Relaxed structures from a DFT study of these cases:
- B in place of one Cu atom in the top plane of the Cu(110) surface
- B in place of one Cu atom 1.2 Å below the Cu(110) surface
- B in place of one Cu atom 2.5 Å below the Cu(110) surface
- B in place of one Cu atom 3.7 Å below the Cu(110) surface

They can include metastable forms, forms that only their symmetry keeps from distorting, and reference structures, such as a clean host or a free molecule. Many lattices were held, and may come from another functional. Learned potentials proposed many of the starting structures, and made any amorphous part.

A slab (1 B and 53 Cu atoms), relaxed in rev-vdW-DF2 with the first 18 atoms held:
54
Lattice="7.6515 0 0 -2.5505 7.2139 0 0 0 23.7" pbc="T T F"
Cu 0 0 5.5
Cu 3.401 1.202 5.5
Cu -0.85 2.405 5.5
Cu 2.551 3.607 5.5
Cu -1.7 4.809 5.5
Cu 1.7 6.012 5.5
Cu 5.526 0.601 6.775
Cu 1.275 1.803 6.775
Cu 4.676 3.006 6.775
Cu 0.425 4.208 6.775
Cu 3.826 5.41 6.775
Cu -0.425 6.613 6.775
Cu 0 0 8.05
Cu 3.401 1.202 8.05
Cu -0.85 2.405 8.05
Cu 2.551 3.607 8.05
Cu -1.7 4.809 8.05
Cu 1.7 6.012 8.05
Cu 5.522 0.607 9.329
Cu 1.277 1.806 9.328
Cu 4.679 3.003 9.328
Cu 0.424 4.209 9.325
Cu 3.821 5.407 9.322
Cu -0.421 6.611 9.325
Cu 3.401 1.206 10.612
Cu -0.847 2.404 10.624
Cu 2.547 3.606 10.607
Cu 5.95 4.809 10.599
Cu 1.701 6.014 10.606
Cu 5.099 7.213 10.562
Cu 5.517 0.61 11.892
Cu 1.282 1.81 11.899
Cu 4.668 3.002 11.886
Cu 0.429 4.212 11.884
Cu 3.809 5.397 11.875
Cu -0.408 6.615 11.872
Cu 7.648 0 13.025
Cu 5.951 4.803 13.13
Cu 3.414 1.201 13.174
Cu -0.854 2.419 13.173
Cu 2.532 3.585 13.166
Cu 1.709 6.027 13.164
Cu 4.682 3.012 14.471
Cu 0.416 4.202 14.465
Cu 3.819 5.405 14.492
Cu -0.43 6.631 14.483
Cu 5.753 0.566 14.62
Cu 1.122 1.64 14.624
B 5.206 6.899 15.028
Cu 3.485 1.185 15.6
Cu 2.508 3.531 15.6
Cu -1.744 4.953 15.646
Cu 1.691 5.989 15.618
Cu 6.744 2.56 15.701

A slab (1 B and 53 Cu atoms), relaxed in rev-vdW-DF2 with the first 18 atoms held:
54
Lattice="7.6515 0 0 -2.5505 7.2139 0 0 0 23.7" pbc="T T F"
Cu 0 0 5.5
Cu 3.401 1.202 5.5
Cu -0.85 2.405 5.5
Cu 2.551 3.607 5.5
Cu -1.7 4.809 5.5
Cu 1.7 6.012 5.5
Cu 5.526 0.601 6.775
Cu 1.275 1.803 6.775
Cu 4.676 3.006 6.775
Cu 0.425 4.208 6.775
Cu 3.826 5.41 6.775
Cu -0.425 6.613 6.775
Cu 0 0 8.05
Cu 3.401 1.202 8.05
Cu -0.85 2.405 8.05
Cu 2.551 3.607 8.05
Cu -1.7 4.809 8.05
Cu 1.7 6.012 8.05
Cu 5.523 0.604 9.325
Cu 1.279 1.807 9.323
Cu 4.677 3.005 9.325
Cu 0.422 4.212 9.327
Cu 3.825 5.408 9.328
Cu -0.423 6.608 9.328
Cu 0.002 0.002 10.565
Cu 3.4 1.2 10.604
Cu -0.85 2.407 10.6
Cu 2.554 3.608 10.607
Cu 5.949 4.811 10.625
Cu 1.701 6.009 10.609
Cu 5.508 0.599 11.871
Cu 1.291 1.818 11.876
Cu 4.67 3.004 11.882
Cu 0.434 4.213 11.885
Cu 3.819 5.405 11.898
Cu -0.414 6.607 11.888
Cu 0.004 0 13.028
Cu -0.852 2.411 13.13
Cu 3.392 1.19 13.164
Cu 2.568 3.63 13.168
Cu -1.696 4.798 13.172
Cu 1.686 6.013 13.174
Cu 5.524 0.583 14.48
Cu 1.281 1.81 14.492
Cu 4.683 3.019 14.464
Cu 0.418 4.203 14.467
Cu 3.983 5.578 14.633
Cu -0.652 6.65 14.621
B -0.111 0.325 15.033
Cu 3.41 1.232 15.619
Cu 6.842 2.255 15.646
Cu 2.59 3.684 15.6
Cu 1.612 6.029 15.6
Cu -1.637 4.654 15.703

A slab (1 B and 53 Cu atoms), relaxed in rev-vdW-DF2 with the first 18 atoms held:
54
Lattice="7.6515 0 0 -2.5505 7.2139 0 0 0 23.7" pbc="T T F"
Cu 0 0 5.5
Cu 3.401 1.202 5.5
Cu -0.85 2.405 5.5
Cu 2.551 3.607 5.5
Cu -1.7 4.809 5.5
Cu 1.7 6.012 5.5
Cu 5.526 0.601 6.775
Cu 1.275 1.803 6.775
Cu 4.676 3.006 6.775
Cu 0.425 4.208 6.775
Cu 3.826 5.41 6.775
Cu -0.425 6.613 6.775
Cu 0 0 8.05
Cu 3.401 1.202 8.05
Cu -0.85 2.405 8.05
Cu 2.551 3.607 8.05
Cu -1.7 4.809 8.05
Cu 1.7 6.012 8.05
Cu 5.525 0.596 9.322
Cu 1.276 1.801 9.306
Cu 4.678 3.008 9.323
Cu 0.423 4.211 9.334
Cu 3.827 5.41 9.333
Cu -0.423 6.611 9.339
Cu 3.406 1.201 10.602
Cu 6.797 2.402 10.59
Cu 2.556 3.614 10.593
Cu -1.696 4.811 10.626
Cu 1.698 6.004 10.626
Cu 5.096 7.211 10.602
Cu 1.275 1.803 11.824
Cu 5.506 0.579 11.892
Cu 4.688 3.022 11.878
Cu 0.43 4.204 11.909
Cu 3.832 5.415 11.905
Cu -0.429 6.621 11.907
Cu 7.623 0.002 13.148
Cu 3.417 1.231 13.142
Cu 6.778 2.41 13.086
Cu 2.57 3.621 13.103
Cu -1.643 4.82 13.216
Cu 1.648 5.989 13.205
Cu 1.264 1.815 14.303
Cu 5.5 0.798 14.492
Cu 4.63 3.156 14.5
Cu 3.739 5.518 14.497
Cu -0.444 6.677 14.512
Cu -0.562 2.962 15.428
Cu 1.978 3.852 15.443
B 0.199 4.866 15.401
Cu 7.564 0.227 15.61
Cu 3.297 1.441 15.604
Cu 5.83 5.045 15.702
Cu 1.664 6.285 15.695

A slab (1 B and 53 Cu atoms), relaxed in rev-vdW-DF2 with the first 18 atoms held:
54
Lattice="7.6515 0 0 -2.5505 7.2139 0 0 0 23.7" pbc="T T F"
Cu 0 0 5.5
Cu 3.401 1.202 5.5
Cu -0.85 2.405 5.5
Cu 2.551 3.607 5.5
Cu -1.7 4.809 5.5
Cu 1.7 6.012 5.5
Cu 5.526 0.601 6.775
Cu 1.275 1.803 6.775
Cu 4.676 3.006 6.775
Cu 0.425 4.208 6.775
Cu 3.826 5.41 6.775
Cu -0.425 6.613 6.775
Cu 0 0 8.05
Cu 3.401 1.202 8.05
Cu -0.85 2.405 8.05
Cu 2.551 3.607 8.05
Cu -1.7 4.809 8.05
Cu 1.7 6.012 8.05
Cu 5.518 0.597 9.318
Cu 1.287 1.809 9.318
Cu 4.671 3.001 9.324
Cu 0.432 4.21 9.325
Cu 3.818 5.408 9.334
Cu -0.423 6.611 9.331
Cu 3.406 1.194 10.606
Cu 6.796 2.415 10.579
Cu 2.561 3.616 10.618
Cu -1.693 4.788 10.592
Cu 1.684 6.009 10.616
Cu -2.548 7.21 10.576
Cu 5.568 0.576 11.868
Cu 1.257 1.758 11.87
Cu 4.706 3.003 11.886
Cu 0.402 4.182 11.888
Cu 3.9 5.471 11.933
Cu -0.518 6.613 11.927
B 7.595 0.132 12.68
Cu 3.433 1.17 13.107
Cu 2.565 3.56 13.103
Cu 1.702 5.945 13.111
Cu 6.85 2.26 13.157
Cu -1.702 4.822 13.189
Cu 5.451 0.519 14.415
Cu 1.378 1.787 14.408
Cu 4.711 2.937 14.458
Cu 0.444 4.128 14.46
Cu 3.759 5.244 14.456
Cu -0.265 6.533 14.463
Cu -2.514 7.11 14.768
Cu 3.436 1.142 15.632
Cu -0.81 2.291 15.59
Cu 2.558 3.507 15.646
Cu -1.684 4.765 15.606
Cu 1.747 5.918 15.656

A slab (1 B and 53 Cu atoms), relaxed in rev-vdW-DF2 with the first 18 atoms held:
54
Lattice="7.6515 0 0 -2.5505 7.2139 0 0 0 23.7" pbc="T T F"
Cu 0 0 5.5
Cu 3.401 1.202 5.5
Cu -0.85 2.405 5.5
Cu 2.551 3.607 5.5
Cu -1.7 4.809 5.5
Cu 1.7 6.012 5.5
Cu 5.526 0.601 6.775
Cu 1.275 1.803 6.775
Cu 4.676 3.006 6.775
Cu 0.425 4.208 6.775
Cu 3.826 5.41 6.775
Cu -0.425 6.613 6.775
Cu 0 0 8.05
Cu 3.401 1.202 8.05
Cu -0.85 2.405 8.05
Cu 2.551 3.607 8.05
Cu -1.7 4.809 8.05
Cu 1.7 6.012 8.05
Cu 5.546 0.591 9.332
Cu 1.267 1.794 9.32
Cu 4.674 3.005 9.313
Cu 0.421 4.205 9.327
Cu 3.836 5.424 9.331
Cu -0.436 6.613 9.317
Cu 3.416 1.208 10.572
Cu 6.783 2.397 10.587
Cu 2.552 3.604 10.59
Cu 5.942 4.796 10.586
Cu 1.693 5.999 10.586
Cu 5.094 7.208 10.744
Cu 1.277 1.803 11.845
Cu -0.411 6.608 11.837
Cu 5.508 0.571 11.878
Cu 4.704 3.019 11.885
Cu 0.379 4.181 11.877
Cu 3.805 5.412 11.883
B 0.603 0.186 13.04
Cu 3.412 1.221 13.102
Cu 6.819 2.247 13.14
Cu 2.533 3.597 13.107
Cu 5.878 4.953 13.14
Cu 1.678 5.975 13.114
Cu 5.387 0.569 14.441
Cu 1.302 1.823 14.391
Cu 4.666 3.002 14.431
Cu 0.368 4.174 14.436
Cu 3.716 5.328 14.446
Cu -0.375 6.608 14.398
Cu 5.044 7.184 15.027
Cu 3.36 1.203 15.626
Cu 6.76 2.36 15.589
Cu 2.498 3.569 15.619
Cu 5.91 4.8 15.591
Cu 1.642 5.971 15.623

A slab (1 B and 53 Cu atoms), relaxed in rev-vdW-DF2 with the first 18 atoms held:
54
Lattice="7.6515 0 0 -2.5505 7.2139 0 0 0 23.7" pbc="T T F"
Cu 0 0 5.5
Cu 3.401 1.202 5.5
Cu -0.85 2.405 5.5
Cu 2.551 3.607 5.5
Cu -1.7 4.809 5.5
Cu 1.7 6.012 5.5
Cu 5.526 0.601 6.775
Cu 1.275 1.803 6.775
Cu 4.676 3.006 6.775
Cu 0.425 4.208 6.775
Cu 3.826 5.41 6.775
Cu -0.425 6.613 6.775
Cu 0 0 8.05
Cu 3.401 1.202 8.05
Cu -0.85 2.405 8.05
Cu 2.551 3.607 8.05
Cu -1.7 4.809 8.05
Cu 1.7 6.012 8.05
Cu 1.282 1.792 9.311
Cu 4.672 2.985 9.332
Cu 0.422 4.216 9.292
Cu 3.85 5.434 9.343
Cu -0.42 6.593 9.326
Cu 5.503 0.599 9.359
Cu -0.832 2.371 10.563
Cu 2.565 3.574 10.559
Cu 5.961 4.776 10.6
Cu 1.707 5.986 10.602
Cu 0.123 0.078 10.723
Cu 3.254 1.183 10.721
B 1.181 2.053 11.449
Cu 0.475 4.081 11.827
Cu 5.566 0.46 11.884
Cu 4.739 2.85 11.864
Cu 3.872 5.263 11.865
Cu -0.377 6.457 11.924
Cu -0.488 2.1 12.992
Cu 2.472 3.155 12.99
Cu -1.582 4.538 13.134
Cu 1.77 5.734 13.143
Cu 3.481 0.904 13.19
Cu 5.204 6.918 13.192
Cu 4.81 2.682 14.348
Cu 5.647 0.289 14.407
Cu 3.906 5.052 14.369
Cu 1.398 1.43 14.547
Cu 0.534 3.91 14.491
Cu -0.317 6.288 14.526
Cu 6.886 2.076 15.518
Cu 2.702 3.272 15.514
Cu 3.588 0.893 15.634
Cu 6.008 4.455 15.6
Cu 1.865 5.696 15.614
Cu 5.14 6.839 15.635

A slab (1 B and 53 Cu atoms), relaxed in rev-vdW-DF2 with the first 18 atoms held:
54
Lattice="7.6515 0 0 -2.5505 7.2139 0 0 0 23.7" pbc="T T F"
Cu 0 0 5.5
Cu 3.401 1.202 5.5
Cu -0.85 2.405 5.5
Cu 2.551 3.607 5.5
Cu -1.7 4.809 5.5
Cu 1.7 6.012 5.5
Cu 5.526 0.601 6.775
Cu 1.275 1.803 6.775
Cu 4.676 3.006 6.775
Cu 0.425 4.208 6.775
Cu 3.826 5.41 6.775
Cu -0.425 6.613 6.775
Cu 0 0 8.05
Cu 3.401 1.202 8.05
Cu -0.85 2.405 8.05
Cu 2.551 3.607 8.05
Cu -1.7 4.809 8.05
Cu 1.7 6.012 8.05
Cu 1.271 1.813 9.314
Cu 4.663 2.974 9.318
Cu 0.428 4.204 9.296
Cu 3.866 5.443 9.339
Cu -0.42 6.595 9.308
Cu 5.504 0.586 9.354
Cu 6.806 2.361 10.539
Cu 2.581 3.586 10.537
Cu -1.679 4.755 10.588
Cu 1.715 5.961 10.591
Cu 0.131 0.074 10.705
Cu 3.236 1.175 10.707
Cu 4.742 2.84 11.846
Cu 0.483 4.049 11.799
Cu 5.567 0.445 11.86
Cu 3.886 5.244 11.861
Cu -0.367 6.434 11.899
B 1.466 1.247 12.264
Cu -0.518 2.094 12.981
Cu 2.486 3.153 12.975
Cu -1.573 4.515 13.123
Cu 1.786 5.702 13.126
Cu 3.475 0.893 13.164
Cu -2.426 6.92 13.163
Cu 4.818 2.663 14.338
Cu 5.646 0.276 14.382
Cu 3.924 5.053 14.356
Cu 1.396 1.443 14.5
Cu 0.537 3.903 14.47
Cu -0.308 6.267 14.547
Cu 6.894 2.061 15.528
Cu 2.712 3.272 15.514
Cu 3.58 0.89 15.618
Cu 6.002 4.439 15.59
Cu 1.881 5.686 15.6
Cu 5.149 6.847 15.621
